Relaxed structures from a DFT study of interstitial H near the interface of amorphous SiO2 on amorphous InGaZnO4

They can include metastable forms and reference structures, such as a clean host or a free molecule. Learned potentials proposed many of the starting structures, and made any amorphous part.

A periodic cell (Ga20HIn20O150Si35Zn20, net moment 1 μB), relaxed in r2SCAN:
246
Lattice="11 0 0 0 11 0 0 0 26.3236" pbc="T T T"
O 4.749 10.314 0.047
Si 9.311 10.084 0.107
O 7.619 9.986 0.161
O 9.766 0.559 0.414
O 6.72 1.904 0.387
O 1.545 7.488 0.506
Zn 8.84 2.153 0.606
O 4.629 3.756 0.554
Zn 0.461 5.789 0.583
Ga 6.276 0.171 0.725
O 2.146 2.521 0.715
O 2.098 10.449 0.8
In 5.403 5.811 0.935
O 9.562 6.026 1.007
O 6.666 7.469 1.146
O 9.99 9.046 1.18
In 8.649 7.562 1.943
Ga 0.912 8.729 1.907
Zn 3 3.893 1.972
In 1.896 1.018 2.193
O 9.051 3.242 2.175
O 1.07 4.746 2.192
O 6.064 10.797 2.487
O 4.304 5.412 2.677
Zn 4.621 9.388 2.691
O 2.693 8.466 2.826
Ga 10.692 3.628 2.863
O 10.944 7.488 3.09
O 0.732 10.264 3.137
O 6.017 2.866 3.157
O 0.46 2.036 3.337
O 3.514 10.94 3.316
O 3.153 2.548 3.431
Zn 7.872 2.497 3.479
Zn 3.664 7.005 3.731
O 8.165 8.55 3.712
Ga 5.571 4.532 3.784
O 7.034 5.654 3.92
Zn 0.805 5.922 3.899
Zn 7.406 10.296 3.867
In 5.042 1.223 3.99
Ga 2.249 9.855 4.147
O 8.566 0.831 4.231
O 5.134 8.231 4.234
O 10.368 4.543 4.505
In 10.648 0.618 4.66
In 9.971 8.194 4.815
O 2.423 6.152 4.932
Zn 6.828 7.416 4.881
Ga 2.566 2.229 5.159
O 6.161 10.905 5.279
O 1.764 0.579 5.395
O 4.781 4.599 5.448
In 8.408 4.955 5.39
O 7.3 3.156 5.585
O 2.676 9.026 5.703
O 10.638 9.847 5.787
O 4.271 1.911 5.912
O 8.616 6.972 5.913
Zn 5.017 9.324 5.942
O 0.21 7.008 6.118
O 10.109 1.865 6.32
O 1.878 3.567 6.283
Zn 10.876 3.658 6.312
Ga 3.168 4.992 6.273
In 7.914 1.229 6.35
Ga 1.918 7.537 6.5
Ga 5.648 3.504 6.722
O 6.206 7.935 6.903
In 1.993 10.501 7.245
O 9.459 4.763 7.314
O 3.051 6.402 7.435
O 8.189 10.487 7.447
Ga 10.003 6.636 7.51
Ga 4.526 0.973 7.636
O 6.151 1.83 7.631
Zn 10.053 9.827 7.642
O 4.262 10.153 7.568
O 6.602 4.906 7.66
Ga 7.525 8.811 7.835
O 4.017 3.909 7.897
O 2.773 1.258 8.226
O 1.596 8.627 8.179
Zn 10.374 1.663 8.332
Zn 5.641 6.596 8.307
O 9.219 8.132 8.338
Ga 2.407 3.036 8.432
O 8.498 2.194 8.496
O 0.324 10.994 8.5
Ga 7.984 4.018 8.579
O 0.574 3.239 8.756
O 0.361 6.168 8.791
Ga 6.85 1.445 9.444
In 2.298 6.956 9.383
O 4.368 7.623 9.48
O 6.845 9.098 9.547
Ga 10.788 4.668 9.644
O 5.076 0.705 9.719
In 4.771 9.61 9.692
Zn 4.85 4.11 9.798
O 6.634 3.296 9.925
O 8.952 4.857 9.954
Zn 0.961 9.647 9.963
O 3.146 3.041 10.241
O 6.305 6.112 10.406
O 3.499 5.565 10.577
O 2.868 10.111 10.74
In 8.421 9.545 10.786
O 7.726 0.696 10.948
In 3.176 1.123 10.939
O 10.363 10.279 10.94
O 1.403 8.001 11.09
Ga 7.943 5.869 11.186
O 0.56 4.973 11.313
Ga 4.802 6.737 11.282
O 9.802 2.533 11.41
Zn 2.393 4.275 11.513
O 9.018 7.304 11.625
In 7.768 2.78 11.746
Ga 10.599 0.913 11.781
O 1.299 1.579 11.967
O 4.788 8.485 12.034
In 0.159 6.889 12.321
O 5.757 2.536 12.367
Zn 10.618 3.844 12.595
O 7.618 4.715 12.6
In 2.74 8.911 12.668
O 7.575 9.444 12.713
O 3.628 1.133 13.037
O 4.574 5.737 13.084
Zn 7.881 0.292 13.271
O 2.181 6.879 13.405
O 9.95 0.084 13.455
Si 5.132 1.547 13.527
O 2.46 4.188 13.457
Zn 8.484 7.882 13.48
Ga 5.782 9.207 13.492
O 5.946 0.134 13.623
O 10.239 5.502 13.636
O 10.384 8.37 13.731
O 1.401 10.106 13.763
O 8.236 2.104 13.929
In 5.954 4.234 13.884
Si 3.124 5.643 13.893
In 1.95 2.083 13.961
Si 10.857 9.871 14
O 10.886 2.698 14.128
O 6.691 7.79 14.407
O 4.102 9.215 14.49
O 5.103 2.533 14.786
Si 9.467 2.543 14.896
Si 9.755 5.437 15.175
O 8.671 6.639 15.438
O 9.089 4.002 15.511
O 6.353 5.32 15.528
O 3.413 5.666 15.489
Si 7.017 6.742 15.622
O 10.388 9.977 15.748
O 2.099 2.013 15.951
Si 4.066 9.691 16.05
O 9.739 1.517 16.136
O 0.038 5.677 16.12
H 10.73 9.233 16.274
O 5.376 10.614 16.263
O 2.74 10.508 16.48
O 7.886 10.738 16.579
Si 9.437 0.077 16.716
Si 3.594 5.139 17.012
O 6.664 7.421 17.046
Si 2.499 1.006 17.108
O 4.386 3.755 17.058
O 4.227 8.469 17.084
Si 6.467 0.202 17.269
O 6.331 1.809 17.385
O 2.095 4.979 17.639
Si 0.574 5.517 17.623
Si 4.973 2.548 17.923
Si 5.268 7.514 17.87
O 3.821 1.41 17.968
O 4.463 6.125 17.967
O 1.316 0.932 18.213
O 0.535 7.026 18.247
O 10.008 10.743 18.167
O 10.59 4.553 18.482
O 6.391 10.574 18.756
Si 10.983 0.724 19.057
O 10.101 2.065 19.241
O 5.728 8.094 19.32
O 5.351 3.096 19.404
O 2.571 8.098 19.597
Si 10.349 3.576 19.75
Si 1.118 7.388 19.706
Si 5.828 9.613 19.921
O 3.125 4.052 20.404
O 4.299 9.95 20.35
O 0.314 0.045 20.466
O 1.278 6.021 20.535
O 0.13 8.419 20.468
O 0.668 3.501 20.669
Si 4.702 3.854 20.66
O 9.111 4.085 20.674
O 5.293 5.351 20.867
Si 3.304 8.796 20.875
Si 1.771 4.586 21.077
Si 0.591 9.719 21.339
O 6.701 9.778 21.258
O 4.03 7.622 21.732
O 2.151 9.532 21.733
O 4.935 2.995 22.006
Si 5.022 6.391 22.078
Si 8.807 3.958 22.265
O 6.472 6.977 22.426
O 7.516 3.029 22.506
O 1.927 4.743 22.666
O 10.793 9.834 22.709
O 8.891 8.042 22.837
Si 6.727 10.362 22.793
O 6.048 0.829 22.869
Si 6.086 2.429 22.989
O 10.142 3.415 22.995
O 8.529 5.412 22.971
O 8.308 10.605 23.107
Si 7.851 6.877 23.22
O 4.382 5.545 23.328
Si 9.41 9.475 23.421
O 6.064 9.357 23.842
Si 2.92 5.064 23.89
O 5.761 2.898 24.505
Si 10.556 3.437 24.571
O 2.367 6.359 24.706
O 0.728 2.35 24.803
O 2.954 3.697 24.768
O 7.587 6.912 24.826
O 9.691 9.414 24.998
O 2.984 0.929 25.11
O 2.831 9.093 25.068
O 10.898 4.929 25.159
O 9.123 3.169 25.322
Si 2.234 2.371 25.423
In 8.703 5.266 25.664
Si 2.751 7.583 25.705
In 6.19 8.456 25.653
Si 3.149 10.484 25.89
Si 5.936 3.219 26.084
O 4.304 7.287 26.185
O 6.866 4.556 26.307

A periodic cell (Ga20HIn20O150Si35Zn20, charge +1), relaxed in r2SCAN:
246
Lattice="11 0 0 0 11 0 0 0 26.3236" pbc="T T T"
O 6.877 4.549 0.009
Si 9.32 10.09 0.116
O 4.747 10.299 0.074
O 7.628 9.978 0.182
O 9.768 0.562 0.448
O 6.719 1.899 0.413
O 1.552 7.482 0.521
Zn 8.839 2.158 0.606
O 4.633 3.761 0.566
Zn 0.457 5.792 0.584
Ga 6.28 0.163 0.733
O 2.152 2.516 0.723
O 2.093 10.434 0.813
In 5.408 5.807 0.936
O 9.555 6.032 1.008
O 6.657 7.472 1.16
O 10.004 9.048 1.185
In 8.645 7.579 1.921
Ga 0.921 8.738 1.9
Zn 3.004 3.889 1.97
In 1.89 1.017 2.194
O 9.053 3.244 2.183
O 1.07 4.747 2.198
O 6.059 10.797 2.498
O 4.31 5.418 2.685
Zn 4.615 9.394 2.693
O 2.709 8.471 2.834
Ga 10.694 3.631 2.867
O 10.96 7.494 3.095
O 0.731 10.264 3.143
O 6.011 2.864 3.172
O 0.463 2.041 3.345
O 3.509 10.946 3.325
O 3.15 2.553 3.437
Zn 7.867 2.5 3.472
Zn 3.668 7.007 3.742
O 8.168 8.56 3.694
Ga 5.565 4.531 3.793
O 7.027 5.65 3.922
Zn 0.813 5.925 3.892
Zn 7.407 10.303 3.868
In 5.035 1.223 3.999
O 8.559 0.843 4.239
Ga 2.247 9.857 4.152
O 5.137 8.238 4.25
O 10.366 4.55 4.507
In 10.644 0.623 4.658
In 9.97 8.193 4.804
O 2.421 6.157 4.941
Zn 6.834 7.422 4.873
Ga 2.553 2.229 5.159
O 6.165 10.911 5.284
O 1.754 0.577 5.396
In 8.41 4.961 5.386
O 4.775 4.608 5.458
O 7.295 3.175 5.591
O 2.65 9.027 5.711
O 10.584 9.858 5.781
O 4.257 1.911 5.91
O 8.603 6.977 5.881
Zn 5.029 9.331 5.951
O 0.201 7.019 6.126
O 10.114 1.876 6.313
O 1.871 3.572 6.28
Zn 10.872 3.67 6.319
Ga 3.159 4.993 6.281
In 7.922 1.25 6.354
Ga 1.909 7.537 6.511
Ga 5.644 3.524 6.731
O 6.208 7.947 6.923
In 1.983 10.503 7.247
O 9.457 4.787 7.309
O 3.031 6.4 7.447
Ga 10.005 6.644 7.518
O 8.161 10.515 7.484
Ga 4.506 0.979 7.634
O 6.133 1.845 7.611
Zn 10.031 9.847 7.647
O 4.251 10.156 7.56
O 6.592 4.925 7.674
O 4.01 3.916 7.907
Ga 7.516 8.828 7.862
O 2.752 1.267 8.21
O 1.596 8.632 8.196
Zn 10.366 1.675 8.335
Zn 5.65 6.606 8.33
O 9.213 8.14 8.307
Ga 2.402 3.041 8.443
O 0.315 0.005 8.48
O 8.492 2.229 8.451
Ga 7.974 4.037 8.592
O 0.57 3.256 8.758
O 0.354 6.181 8.813
Ga 6.82 1.48 9.396
In 2.298 6.961 9.396
O 4.373 7.62 9.491
O 6.829 9.076 9.576
O 5.042 0.714 9.687
Ga 10.781 4.676 9.658
In 4.752 9.616 9.689
Zn 4.848 4.113 9.825
O 6.632 3.305 9.936
O 8.949 4.864 9.955
Zn 0.95 9.638 9.969
O 3.139 3.039 10.249
O 6.287 6.081 10.452
O 3.478 5.568 10.598
O 2.856 10.108 10.733
O 7.685 0.712 10.835
In 8.357 9.669 10.82
In 3.168 1.118 10.949
O 10.334 10.282 10.878
O 1.423 7.989 11.114
Ga 7.93 5.818 11.226
O 0.531 4.959 11.34
Ga 4.787 6.741 11.302
O 9.794 2.479 11.441
Zn 2.373 4.262 11.527
O 8.998 7.25 11.664
Ga 10.602 0.857 11.828
In 7.764 2.671 11.791
O 1.295 1.569 11.977
O 4.756 8.479 12.064
In 0.117 6.898 12.301
O 5.752 2.493 12.37
Zn 10.629 3.784 12.614
O 7.645 4.637 12.625
In 2.705 8.915 12.724
O 7.56 9.49 12.744
O 3.638 1.077 13.04
O 4.564 5.724 13.102
O 9.938 0.029 13.425
Si 5.129 1.521 13.545
O 2.459 4.145 13.462
O 2.131 6.835 13.481
Zn 8.511 7.95 13.475
Ga 5.77 9.197 13.518
O 5.96 0.125 13.701
Zn 7.928 0.214 13.661
O 10.274 5.475 13.693
O 10.405 8.345 13.719
O 1.374 10.121 13.774
In 5.955 4.208 13.882
Si 3.116 5.6 13.898
In 1.942 1.989 13.987
O 8.25 2.103 14.028
O 10.896 2.677 14.17
Si 10.838 9.851 14.155
O 6.745 7.781 14.404
O 4.105 9.192 14.52
O 5.079 2.532 14.781
Si 9.507 2.493 14.992
Si 9.677 5.4 15.164
O 6.354 5.32 15.511
O 3.355 5.619 15.513
O 8.68 6.599 15.549
O 9.164 3.972 15.635
H 0.814 6.123 15.569
Si 7.013 6.742 15.641
O 10.371 9.967 15.719
O 2.129 2.041 15.971
O 0.131 5.679 16.111
Si 4.064 9.686 16.082
O 9.761 1.49 16.223
O 5.397 10.566 16.303
O 2.753 10.532 16.477
O 7.913 10.728 16.51
Si 9.518 10.954 16.671
Si 3.632 5.091 17.025
O 6.625 7.426 17.044
Si 2.487 1.011 17.13
O 4.442 3.728 17.067
O 4.181 8.45 17.109
Si 6.528 0.163 17.267
O 6.338 1.766 17.4
O 2.121 4.901 17.657
Si 0.639 5.472 17.758
Si 4.992 2.507 17.95
Si 5.241 7.513 17.888
O 3.804 1.412 18.006
O 4.454 6.108 17.977
O 1.28 0.94 18.205
O 9.962 10.714 18.196
O 0.587 6.997 18.262
O 10.563 4.523 18.458
O 6.463 10.534 18.758
Si 10.943 0.692 19.044
O 10.075 2.047 19.265
O 5.718 8.08 19.335
O 5.37 3.079 19.424
O 2.603 8.107 19.611
Si 1.157 7.399 19.73
Si 10.327 3.546 19.765
Si 5.861 9.603 19.925
O 3.13 4.01 20.421
O 4.334 9.964 20.354
O 0.311 0.039 20.464
O 1.317 5.999 20.507
O 0.157 8.403 20.492
O 0.664 3.508 20.654
Si 4.713 3.84 20.673
O 9.111 4.1 20.688
O 5.276 5.35 20.87
Si 3.332 8.82 20.887
Si 1.783 4.566 21.085
Si 0.606 9.728 21.343
O 6.72 9.758 21.274
O 2.171 9.557 21.733
O 4.043 7.639 21.751
O 4.949 2.998 22.029
Si 5.022 6.393 22.082
Si 8.815 3.96 22.281
O 6.479 6.963 22.432
O 7.529 3.027 22.525
O 1.924 4.741 22.673
O 10.81 9.827 22.718
Si 6.741 10.357 22.8
O 6.061 0.824 22.88
O 8.899 8.04 22.86
Si 6.1 2.423 23.004
O 10.155 3.418 23
O 8.539 5.409 23.006
O 8.32 10.605 23.121
Si 7.854 6.878 23.234
O 4.381 5.548 23.336
Si 9.426 9.477 23.428
Si 2.924 5.056 23.896
O 6.073 9.357 23.856
O 5.774 2.89 24.523
Si 10.562 3.431 24.578
O 2.367 6.341 24.726
O 0.73 2.342 24.817
O 2.96 3.685 24.771
O 7.58 6.911 24.842
O 9.705 9.428 25.009
O 2.987 0.918 25.13
O 2.834 9.082 25.08
O 10.9 4.921 25.175
O 9.124 3.164 25.324
Si 2.239 2.363 25.428
In 8.706 5.262 25.657
Si 2.755 7.571 25.714
In 6.191 8.451 25.656
Si 3.148 10.471 25.902
Si 5.942 3.215 26.099
O 4.309 7.28 26.196

A periodic cell (Ga20HIn20O150Si35Zn20, charge +1), relaxed in r2SCAN:
246
Lattice="11 0 0 0 11 0 0 0 26.3236" pbc="T T T"
Si 9.323 10.098 0.125
O 4.758 10.305 0.062
O 7.631 9.986 0.192
O 6.727 1.908 0.411
O 9.774 0.565 0.48
O 1.553 7.489 0.518
Zn 8.847 2.165 0.602
O 4.647 3.764 0.568
Zn 0.454 5.795 0.581
Ga 6.284 0.172 0.733
O 2.161 2.519 0.723
O 2.107 10.439 0.812
In 5.41 5.813 0.92
O 9.549 6.036 0.994
O 6.639 7.491 1.163
O 10.005 9.045 1.186
In 8.63 7.581 1.9
Ga 0.922 8.732 1.897
Zn 3.015 3.888 1.963
In 1.898 1.016 2.189
O 9.062 3.246 2.186
O 1.073 4.745 2.195
O 6.057 10.796 2.498
O 4.319 5.419 2.68
Zn 4.621 9.386 2.695
O 2.723 8.466 2.832
Ga 10.704 3.625 2.868
O 10.976 7.487 3.093
O 0.737 10.258 3.139
O 6.019 2.856 3.177
O 3.513 10.941 3.332
O 0.476 2.038 3.354
O 3.158 2.551 3.433
Zn 7.872 2.489 3.458
Zn 3.678 7.002 3.741
O 8.17 8.55 3.687
Ga 5.568 4.526 3.786
O 7.031 5.641 3.923
Zn 0.823 5.917 3.885
Zn 7.412 10.293 3.858
In 5.04 1.216 4.001
Ga 2.251 9.848 4.148
O 8.56 0.836 4.229
O 5.146 8.235 4.267
O 10.377 4.538 4.513
In 10.642 0.613 4.651
In 9.972 8.178 4.793
O 2.427 6.15 4.939
Zn 6.843 7.413 4.875
Ga 2.549 2.215 5.148
O 6.183 10.908 5.289
O 1.745 0.568 5.399
In 8.418 4.947 5.378
O 4.778 4.594 5.452
O 7.296 3.168 5.604
O 2.64 9.019 5.711
O 10.564 9.849 5.774
O 4.249 1.891 5.908
O 8.606 6.963 5.876
Zn 5.05 9.324 5.964
O 0.2 7.011 6.123
In 7.91 1.231 6.347
O 10.099 1.859 6.313
O 1.873 3.558 6.28
Zn 10.869 3.65 6.324
Ga 3.164 4.982 6.276
Ga 1.91 7.522 6.501
Ga 5.651 3.52 6.73
O 6.223 7.949 6.952
In 1.98 10.488 7.244
O 9.455 4.777 7.315
O 3.028 6.386 7.444
Ga 10.002 6.635 7.511
O 8.157 10.521 7.516
Ga 4.5 0.968 7.631
O 6.125 1.838 7.614
Zn 10.024 9.832 7.636
O 4.254 10.144 7.563
O 6.585 4.92 7.688
O 4.006 3.897 7.894
Ga 7.522 8.831 7.9
O 2.744 1.246 8.213
O 1.593 8.621 8.195
Zn 10.345 1.65 8.328
O 9.218 8.127 8.311
Ga 2.39 3.024 8.412
Zn 5.674 6.606 8.354
O 8.482 2.227 8.468
O 0.306 10.987 8.485
Ga 7.969 4.035 8.602
O 0.555 3.232 8.727
O 0.359 6.171 8.811
Ga 6.811 1.482 9.397
In 2.305 6.955 9.387
O 4.371 7.617 9.494
Ga 10.783 4.653 9.628
O 6.838 9.082 9.617
O 5.029 0.709 9.691
In 4.753 9.611 9.701
Zn 4.83 4.083 9.803
O 6.62 3.309 9.943
O 8.957 4.873 9.954
Zn 0.915 9.627 9.954
O 3.118 3.027 10.226
O 6.333 6.144 10.461
O 3.499 5.554 10.578
O 2.833 10.097 10.737
O 7.649 0.714 10.855
In 3.136 1.111 10.932
In 8.328 9.702 10.89
O 10.316 10.281 10.903
O 1.378 7.995 11.105
Ga 7.954 5.808 11.241
O 0.548 4.9 11.308
Ga 4.8 6.729 11.309
O 9.763 2.475 11.442
Zn 2.399 4.251 11.522
O 9.054 7.23 11.744
Ga 10.588 0.869 11.824
In 7.735 2.655 11.818
O 1.275 1.578 11.979
O 4.761 8.492 12.04
In 0.169 6.801 12.268
O 5.715 2.509 12.366
Zn 10.601 3.779 12.613
O 7.626 4.63 12.626
In 2.708 8.928 12.695
O 7.607 9.443 12.85
O 3.603 1.085 13.022
O 4.555 5.721 13.079
O 2.153 6.865 13.406
O 9.916 10.994 13.424
Si 5.096 1.514 13.525
O 2.445 4.172 13.458
Zn 8.408 7.791 13.503
Ga 5.734 9.189 13.523
O 5.93 0.113 13.632
O 10.292 5.474 13.661
Zn 7.891 0.179 13.783
O 1.387 10.147 13.779
In 5.923 4.198 13.892
Si 3.107 5.629 13.9
In 1.942 2.053 13.988
O 8.224 2.065 14.03
O 10.472 8.342 13.963
O 10.86 2.651 14.16
Si 10.882 9.992 14.245
O 6.576 7.72 14.392
O 4.058 9.216 14.499
O 5.048 2.504 14.777
H 10.68 7.87 14.788
Si 9.465 2.53 14.989
Si 9.739 5.425 15.179
O 8.623 6.639 15.321
O 9.085 4.012 15.545
O 6.356 5.255 15.539
O 3.414 5.654 15.486
Si 6.96 6.703 15.613
O 10.419 10.078 15.795
O 2.079 2 15.969
O 10.973 5.787 16.147
Si 4.05 9.687 16.072
O 9.718 1.566 16.256
O 5.382 10.587 16.252
O 2.735 10.507 16.501
O 7.896 10.773 16.464
Si 9.487 0.043 16.723
Si 3.569 5.123 17.018
O 6.65 7.377 17.04
Si 2.454 0.991 17.142
O 4.354 3.735 17.062
O 4.228 8.45 17.08
Si 6.494 0.189 17.238
O 6.291 1.787 17.378
O 2.055 4.977 17.603
Si 0.551 5.562 17.643
Si 4.942 2.528 17.937
Si 5.257 7.494 17.88
O 3.773 1.408 18.005
O 4.44 6.11 17.971
O 1.243 0.908 18.209
O 0.563 7.051 18.282
O 9.88 10.787 18.252
O 10.561 4.593 18.485
O 6.46 10.533 18.714
Si 10.914 0.738 19.086
O 10.081 2.11 19.284
O 5.741 8.081 19.317
O 5.345 3.097 19.405
O 2.608 8.133 19.605
Si 1.155 7.425 19.729
Si 10.335 3.621 19.765
Si 5.874 9.607 19.901
O 4.352 9.975 20.331
O 3.127 4.051 20.412
O 0.287 0.085 20.503
O 0.17 8.449 20.497
O 1.332 6.062 20.566
O 0.661 3.553 20.671
Si 4.706 3.865 20.661
O 9.112 4.154 20.705
O 5.284 5.369 20.866
Si 3.341 8.842 20.875
Si 1.783 4.609 21.086
O 6.741 9.774 21.245
Si 0.621 9.76 21.354
O 4.059 7.666 21.746
O 2.193 9.603 21.722
O 4.952 3.017 22.015
Si 5.029 6.413 22.076
Si 8.821 3.984 22.29
O 6.493 6.973 22.428
O 7.531 3.055 22.529
O 1.938 4.735 22.681
O 10.841 9.833 22.744
O 6.078 0.839 22.848
Si 6.761 10.373 22.773
O 8.913 8.052 22.868
Si 6.102 2.437 22.987
O 10.159 3.428 23.005
O 8.545 5.421 23.055
O 8.34 10.619 23.096
Si 7.859 6.9 23.243
O 4.389 5.571 23.335
Si 9.442 9.493 23.427
O 6.095 9.379 23.838
Si 2.935 5.067 23.894
O 5.771 2.881 24.516
Si 10.574 3.437 24.577
O 2.37 6.349 24.726
O 0.744 2.35 24.816
O 2.975 3.701 24.782
O 7.576 6.943 24.851
O 9.703 9.452 25.012
O 2.999 0.928 25.128
O 2.838 9.091 25.076
O 10.911 4.927 25.175
O 9.138 3.168 25.327
Si 2.252 2.374 25.426
In 8.711 5.271 25.628
In 6.184 8.473 25.644
Si 2.756 7.58 25.709
Si 3.157 10.48 25.896
Si 5.949 3.22 26.086
O 4.31 7.291 26.191
O 6.88 4.559 26.307

A periodic cell (Ga20HIn20O150Si35Zn20, charge +1), relaxed in r2SCAN:
246
Lattice="11 0 0 0 11 0 0 0 26.3236" pbc="T T T"
O 6.869 4.544 0.03
Si 9.309 10.085 0.117
O 4.723 10.288 0.113
O 7.615 9.969 0.178
O 6.703 1.893 0.408
O 9.748 0.556 0.467
O 1.543 7.472 0.531
Zn 8.826 2.156 0.62
O 4.624 3.758 0.585
Zn 0.444 5.784 0.593
Ga 6.273 0.156 0.736
O 2.143 2.498 0.742
O 2.065 10.412 0.826
In 5.401 5.806 0.942
O 9.541 6.026 1.015
O 6.635 7.483 1.178
O 9.994 9.042 1.187
In 8.631 7.577 1.92
Ga 0.924 8.739 1.896
Zn 3.011 3.876 1.974
In 1.895 1.003 2.21
O 9.065 3.231 2.202
O 1.076 4.736 2.202
O 6.075 10.79 2.506
O 4.323 5.41 2.7
Zn 4.631 9.38 2.681
O 2.725 8.459 2.833
Ga 10.707 3.617 2.88
O 10.976 7.49 3.098
O 6.033 2.851 3.182
O 0.742 10.253 3.162
O 3.522 10.935 3.326
O 0.482 2.033 3.372
O 3.172 2.544 3.447
Zn 7.886 2.482 3.493
Zn 3.685 7 3.746
O 8.176 8.54 3.708
Ga 5.582 4.519 3.795
O 7.045 5.638 3.937
Zn 0.83 5.919 3.886
Zn 7.422 10.287 3.872
In 5.053 1.209 4.002
O 8.576 0.821 4.25
Ga 2.268 9.835 4.15
O 5.154 8.231 4.253
O 10.385 4.543 4.517
In 10.66 0.608 4.677
In 9.985 8.177 4.807
O 2.436 6.146 4.942
Zn 6.845 7.406 4.885
Ga 2.581 2.216 5.167
O 6.183 10.898 5.296
O 1.775 0.57 5.413
In 8.426 4.947 5.395
O 4.799 4.59 5.462
O 7.319 3.154 5.604
O 2.685 9.015 5.712
O 10.595 9.839 5.791
O 4.287 1.893 5.924
O 8.624 6.964 5.907
Zn 5.043 9.316 5.954
O 0.216 7.008 6.132
O 10.111 1.874 6.319
O 1.9 3.556 6.292
Zn 10.898 3.66 6.321
Ga 3.186 4.984 6.28
In 7.925 1.222 6.363
Ga 1.927 7.525 6.504
Ga 5.67 3.507 6.74
O 6.224 7.933 6.931
In 2.041 10.495 7.25
O 9.47 4.757 7.313
O 3.054 6.392 7.442
Ga 10.015 6.627 7.523
O 8.194 10.499 7.492
Ga 4.563 0.972 7.648
O 6.18 1.838 7.65
O 4.288 10.151 7.575
O 6.62 4.904 7.681
Zn 10.066 9.831 7.663
O 4.038 3.902 7.903
Ga 7.537 8.819 7.856
O 1.614 8.621 8.184
O 2.814 1.252 8.256
Zn 10.401 1.661 8.315
O 9.227 8.125 8.338
Ga 2.426 3.034 8.432
Zn 5.679 6.601 8.354
O 0.369 0.007 8.453
O 8.527 2.178 8.524
Ga 8.004 4.006 8.588
O 0.591 3.242 8.74
O 0.366 6.155 8.805
In 2.304 6.939 9.384
Ga 6.897 1.427 9.484
O 4.366 7.632 9.496
O 6.85 9.076 9.573
O 5.123 0.688 9.73
Ga 10.802 4.648 9.668
In 4.777 9.609 9.708
Zn 4.875 4.086 9.813
O 6.671 3.289 9.931
O 8.962 4.888 9.941
Zn 0.971 9.625 9.935
O 3.157 3.043 10.241
O 6.303 6.137 10.41
O 3.516 5.55 10.55
O 2.873 10.115 10.748
In 8.424 9.422 10.838
O 10.305 10.262 10.75
In 3.171 1.128 10.909
O 7.764 0.664 11.012
O 1.431 8.009 11.082
Ga 7.95 5.884 11.174
O 0.604 4.953 11.309
Ga 4.779 6.744 11.29
O 9.823 2.577 11.371
Ga 10.517 0.882 11.636
Zn 2.464 4.26 11.563
O 9.035 7.314 11.615
In 7.796 2.819 11.779
O 1.246 1.498 11.887
O 4.757 8.498 12.066
O 5.728 2.584 12.295
In 0.229 6.859 12.317
Zn 10.793 3.765 12.634
O 7.6 4.766 12.598
In 2.68 8.966 12.709
O 7.51 9.268 12.797
O 3.635 1.149 13.005
O 4.529 5.775 13.057
Zn 7.894 0.266 13.171
O 9.894 0.038 13.252
O 2.175 6.946 13.431
O 5.963 0.185 13.537
Si 5.134 1.608 13.479
O 2.4 4.237 13.465
Zn 8.657 7.881 13.529
Ga 5.704 9.321 13.475
O 10.27 5.487 13.602
O 10.516 8.418 13.627
In 5.922 4.293 13.835
O 1.36 10.301 13.805
O 8.202 2.106 13.862
Si 3.081 5.663 13.903
In 1.777 1.619 13.951
Si 10.797 9.942 14.079
O 10.85 2.619 14.178
O 4.068 9.267 14.501
O 5.194 2.577 14.748
Si 9.387 2.528 14.896
Si 9.752 5.426 15.122
O 6.739 8.346 15.067
O 6.218 5.656 15.289
O 8.652 6.694 15.278
O 8.997 4.034 15.423
O 3.392 5.689 15.495
H 7.066 9.09 15.623
O 10.239 10.056 15.607
Si 7.077 6.835 15.801
O 2.187 1.845 15.88
O 10.958 5.655 16.143
Si 4.094 9.668 16.099
O 9.518 1.544 16.169
O 5.336 10.694 16.237
Si 9.406 0.001 16.624
O 7.811 10.633 16.573
O 2.762 10.38 16.651
O 4.41 3.764 17.027
Si 3.556 5.12 17.007
O 4.486 8.409 17.017
Si 2.49 0.932 17.145
Si 6.441 0.208 17.288
O 6.319 1.812 17.421
O 6.816 7.141 17.353
O 2.053 4.904 17.598
Si 0.54 5.476 17.634
Si 4.949 2.555 17.935
O 3.79 1.428 17.996
O 4.389 6.103 18.01
Si 5.316 7.416 17.984
O 9.936 10.757 18.116
O 1.256 0.964 18.183
O 0.542 6.969 18.269
O 10.558 4.516 18.493
O 6.315 10.535 18.75
Si 10.912 0.701 19.011
O 10.049 2.045 19.272
O 5.324 3.125 19.407
O 5.683 8.068 19.419
O 2.552 8.079 19.62
Si 1.101 7.357 19.724
Si 10.316 3.549 19.771
Si 5.779 9.614 19.96
O 0.276 0.001 20.407
O 3.094 4.024 20.431
O 4.252 9.951 20.385
O 0.097 8.375 20.481
O 1.271 6.003 20.577
O 0.635 3.481 20.691
Si 4.674 3.863 20.674
O 9.09 4.088 20.703
O 5.243 5.37 20.878
Si 3.258 8.791 20.906
Si 1.74 4.559 21.105
Si 0.541 9.703 21.315
O 6.662 9.806 21.287
O 2.094 9.525 21.747
O 3.991 7.633 21.784
O 4.934 3.011 22.021
Si 4.983 6.396 22.102
Si 8.795 3.954 22.291
O 7.511 3.02 22.544
O 6.44 6.968 22.457
O 1.902 4.7 22.699
O 10.732 9.855 22.679
Si 6.681 10.372 22.827
O 6.007 0.84 22.916
O 8.854 8.043 22.872
Si 6.07 2.439 23.012
O 10.133 3.415 23.02
O 8.508 5.404 23.022
Si 7.822 6.872 23.245
O 8.256 10.605 23.163
O 4.357 5.534 23.352
Si 9.38 9.485 23.431
Si 2.901 5.036 23.91
O 6.003 9.366 23.87
O 5.747 2.917 24.53
Si 10.546 3.424 24.592
O 2.347 6.325 24.74
O 0.712 2.333 24.839
O 2.946 3.673 24.8
O 7.555 6.908 24.857
O 9.701 9.435 25.006
O 2.823 9.069 25.092
O 2.969 0.902 25.15
O 10.886 4.915 25.189
O 9.109 3.16 25.341
Si 2.222 2.349 25.445
In 8.693 5.259 25.658
Si 2.741 7.557 25.719
In 6.168 8.446 25.66
Si 3.13 10.455 25.919
Si 5.928 3.216 26.107
O 4.297 7.267 26.2
